Relaxed structures from a DFT study of the aqueous oxidation of the Si-H bond of Si(GeH3)2F-H (a cluster model of SiGe) by peracetic acid; 3 further explicit waters, multistep oxidation

They can include metastable forms and fragments. Learned potentials proposed many of the starting structures.

The reactants' complex (2 C, 1 F, 2 Ge, 17 H, 6 O and 1 Si atoms, singlet), relaxed in B3LYP-D4 in a continuum of water:
29
pbc="F F F"
F -0.824 0.201 4.312
Si -0.664 0.113 2.659
Ge 0.205 -2.088 2.271
Ge 0.824 1.903 2.093
H -2.056 0.311 2.193
O -0.554 -0.007 -0.038
O -1.39 0.978 -0.642
C -0.715 1.764 -1.513
C -1.598 2.863 -2.018
O 0.45 1.593 -1.806
O 2.34 -0.381 -1.141
O 1.287 -2.693 -2.173
O -1.189 -2.197 -1.223
H 0.79 -2.643 3.587
H 1.329 -2.061 1.218
H -0.89 -3.058 1.781
H 0.16 2.92 1.146
H 1.254 2.651 3.375
H 2.091 1.356 1.41
H -0.845 -0.87 -0.509
H -1.336 3.78 -1.464
H -2.66 2.642 -1.859
H -1.388 3.028 -3.083
H 1.617 0.273 -1.264
H 2.362 -0.538 -0.184
H 1.721 -1.863 -1.846
H 1.365 -2.658 -3.138
H -0.311 -2.464 -1.61
H -1.375 -2.854 -0.534

The products' complex (2 C, 1 F, 2 Ge, 17 H, 6 O and 1 Si atoms, singlet), relaxed in B3LYP-D4 in a continuum of water:
29
pbc="F F F"
F 1.505 0.404 0.028
Si 0.704 0.393 1.461
Ge 2.372 0.243 3.169
Ge -0.672 2.363 1.487
H -1.066 -1.02 1.042
O -0.18 -0.995 1.511
O -1.439 0.826 -1.613
C -0.453 0.726 -2.346
C 0.271 1.917 -2.902
O 0.065 -0.429 -2.707
O -2.409 -1.037 0.077
O 0.879 -3.273 0.249
O -0.947 -2.609 -1.714
H 3.328 1.449 3.086
H 3.193 -1.054 3.014
H 1.701 0.244 4.556
H -0.506 3.083 2.842
H -2.16 2.009 1.308
H -0.246 3.333 0.369
H -1.666 -2.311 -1.121
H 1.281 1.951 -2.463
H -0.265 2.842 -2.662
H 0.389 1.812 -3.991
H -0.397 -1.241 -2.293
H -2.175 -0.323 -0.569
H -3.259 -0.79 0.47
H 1.799 -3.085 0.007
H -0.249 -2.926 -1.09
H 0.6 -2.503 0.792

An intermediate (2 C, 1 F, 2 Ge, 17 H, 6 O and 1 Si atoms, singlet), relaxed in B3LYP-D4 in a continuum of water:
29
pbc="F F F"
F -0.717 -0.103 3.921
Si -0.65 -0.057 2.172
Ge 1.284 -1.5 2.092
Ge -0.308 2.32 2.175
H -2.04 -0.571 2.055
O -0.482 -0.163 0.261
O -1.501 0.648 -0.372
C -1.051 1.342 -1.423
C -2.128 2.212 -1.998
O 0.093 1.281 -1.843
O 2.34 -0.173 -1.357
O 1.615 -2.49 -1.972
O -0.727 -2.434 -1.122
H 2.533 -0.728 1.592
H 1.145 -2.729 1.165
H 1.648 -2.037 3.497
H -1.595 3.097 2.553
H 0.747 2.717 3.239
H 0.181 2.907 0.83
H -0.694 -1.604 -0.565
H -1.884 3.257 -1.748
H -3.117 1.964 -1.594
H -2.121 2.11 -3.093
H 2.596 -0.16 -0.42
H 1.5 0.35 -1.408
H 1.973 -1.531 -1.705
H 2.118 -3.15 -1.463
H -1.363 -2.253 -1.832
H 0.605 -2.522 -1.638
